Relaxed structures from a DFT study of Al on Si's site next to As on Si's site in SiO2 (P3221)

They can include metastable forms, forms that only their symmetry keeps from distorting, and reference structures, such as a clean host or a free molecule. Many lattices were held, and may come from another functional. Learned potentials proposed many of the starting structures, and made any amorphous part.

A supercell with the defect (1 Al, 1 As, 96 O and 46 Si atoms, charge +1, net moment 1 μB), relaxed in HSE06:
144
Lattice="-12.2981 4.2602 0 -2.4596 -12.7805 0 7.3788 4.2602 10.8321" pbc="T T T"
Si -8.526 -6.266 -0.001
As -13.499 -6.172 0.018
Si -3.647 -6.228 0.001
Si -10.996 -1.988 0.01
Si -8.506 2.264 0.028
O -4.575 -10.271 0.595
O -2.183 -6.025 0.636
O -11.953 -5.919 0.613
O -7.03 2.444 0.642
O -11.98 2.496 0.621
O -7.09 -6.03 0.671
O -4.621 -1.775 0.65
O -9.546 -1.746 0.661
O -9.564 -6.768 1.138
O -7.084 -2.51 1.148
O -4.633 -6.78 1.151
O -12.015 -2.49 1.155
O -2.152 -2.5 1.164
O -9.517 1.756 1.188
O -4.558 1.763 1.18
O -2.138 -10.99 1.298
Si -3.684 -10.731 1.846
Si -10.979 -6.515 1.832
Si -6.078 -6.536 1.822
Si -1.173 -6.512 1.798
Si -8.529 -2.258 1.806
Si -3.611 -2.265 1.809
Si -10.989 1.989 1.796
Si -6.032 1.957 1.807
O -11.6 -7.867 2.411
O -1.675 -7.914 2.428
O -9.058 -3.642 2.44
O -11.521 0.608 2.43
O -1.702 0.653 2.45
O -6.6 -7.914 2.468
O -4.12 -3.639 2.481
O -6.536 0.572 2.454
O -3.603 -9.604 2.977
O -10.937 -5.383 2.963
O -5.988 -5.413 2.973
O -1.104 -5.401 2.966
O -8.438 -1.155 2.981
O -3.542 -1.138 2.968
O 1.347 -1.146 2.957
O -5.998 3.075 2.966
Si -7.557 -8.541 3.609
Si -2.613 -8.492 3.611
Si -5.07 -4.266 3.624
Si -0.152 -4.265 3.598
Si -9.981 -4.248 3.612
Si -7.498 -0.011 3.611
Si -2.622 0.008 3.616
Si -10.02 4.254 3.607
O -8.562 -7.423 4.192
O -3.522 -7.326 4.23
O -1.073 -3.11 4.245
O -8.428 1.138 4.245
O -10.903 -3.11 4.27
O -6.032 -3.132 4.251
O -3.552 1.139 4.279
O 1.349 1.125 4.272
O -9.041 3.636 4.728
O -1.689 -9.147 4.755
O -9.051 -4.902 4.752
O -4.164 -4.861 4.823
O 0.782 -4.877 4.763
O -6.572 -0.624 4.793
O -1.649 -0.599 4.751
O -4.175 3.64 4.792
Si -8.565 -6.309 5.364
Si -3.627 -6.255 5.43
Si 1.298 -6.249 5.426
Si -6.114 -2.029 5.414
Si -1.1 -1.972 5.381
Si -8.518 2.266 5.396
Si -3.632 2.269 5.434
Si 1.29 2.26 5.421
O -7.07 -6.151 5.924
O 0.347 -1.739 6.033
O -2.181 -6 6.086
O -4.647 -1.854 6.097
O -9.559 -1.725 6.102
O -7.069 2.515 6.055
O -2.177 2.522 6.074
O 2.749 2.499 6.056
O -4.627 -6.82 6.56
O 0.283 -6.758 6.57
O -7.104 -2.504 6.588
O 2.783 -2.492 6.566
O -2.107 -2.44 6.567
O -4.624 1.743 6.597
O 0.282 1.777 6.583
O -7.088 6.012 6.558
Si -6.116 -6.598 7.146
Si -1.165 -6.515 7.229
Si -8.556 -2.263 7.241
Si -3.545 -2.197 7.197
Si 1.329 -2.247 7.213
Si -6.084 2.005 7.222
Si -1.168 2.026 7.232
Si 3.759 1.995 7.211
O -4.051 -3.658 7.843
O -4.17 4.806 7.813
O -1.68 -7.894 7.878
O 3.234 -7.907 7.87
O 0.794 -3.627 7.852
O -6.616 0.609 7.855
O -1.691 0.634 7.864
O 3.245 0.612 7.858
O -6.136 -5.442 8.25
O -1.08 -5.386 8.381
O 3.847 -5.427 8.438
O -3.533 -1.148 8.406
O 1.379 -1.137 8.382
O -6.033 3.086 8.416
O -1.094 3.13 8.404
O 3.832 3.105 8.38
Si 2.306 -8.54 9.028
Si -0.132 -4.254 9.016
Si -2.59 0.02 9.046
Si 2.3 0.02 9.023
Si -7.601 0.066 8.996
Si -5.081 4.241 9.017
Si -0.157 4.276 9.043
Al -5.184 -4.336 9.078
O 3.772 -3.056 9.626
O -6.167 -2.99 9.6
O 1.361 1.169 9.646
O 1.377 -7.391 9.67
O -1.075 -3.117 9.666
O -3.55 1.127 9.698
O -6.004 5.389 9.664
O -1.092 5.426 9.674
O 0.805 -4.879 10.173
O -1.661 -0.621 10.191
O 3.213 -0.579 10.216
O -4.129 3.642 10.175
O 5.711 3.633 10.188
O 0.78 3.659 10.206
O -4.113 -4.845 10.29
O -6.66 -0.426 10.288
Si 1.319 -6.261 10.814
Si 6.228 2.246 10.826
Si 1.301 2.268 10.829
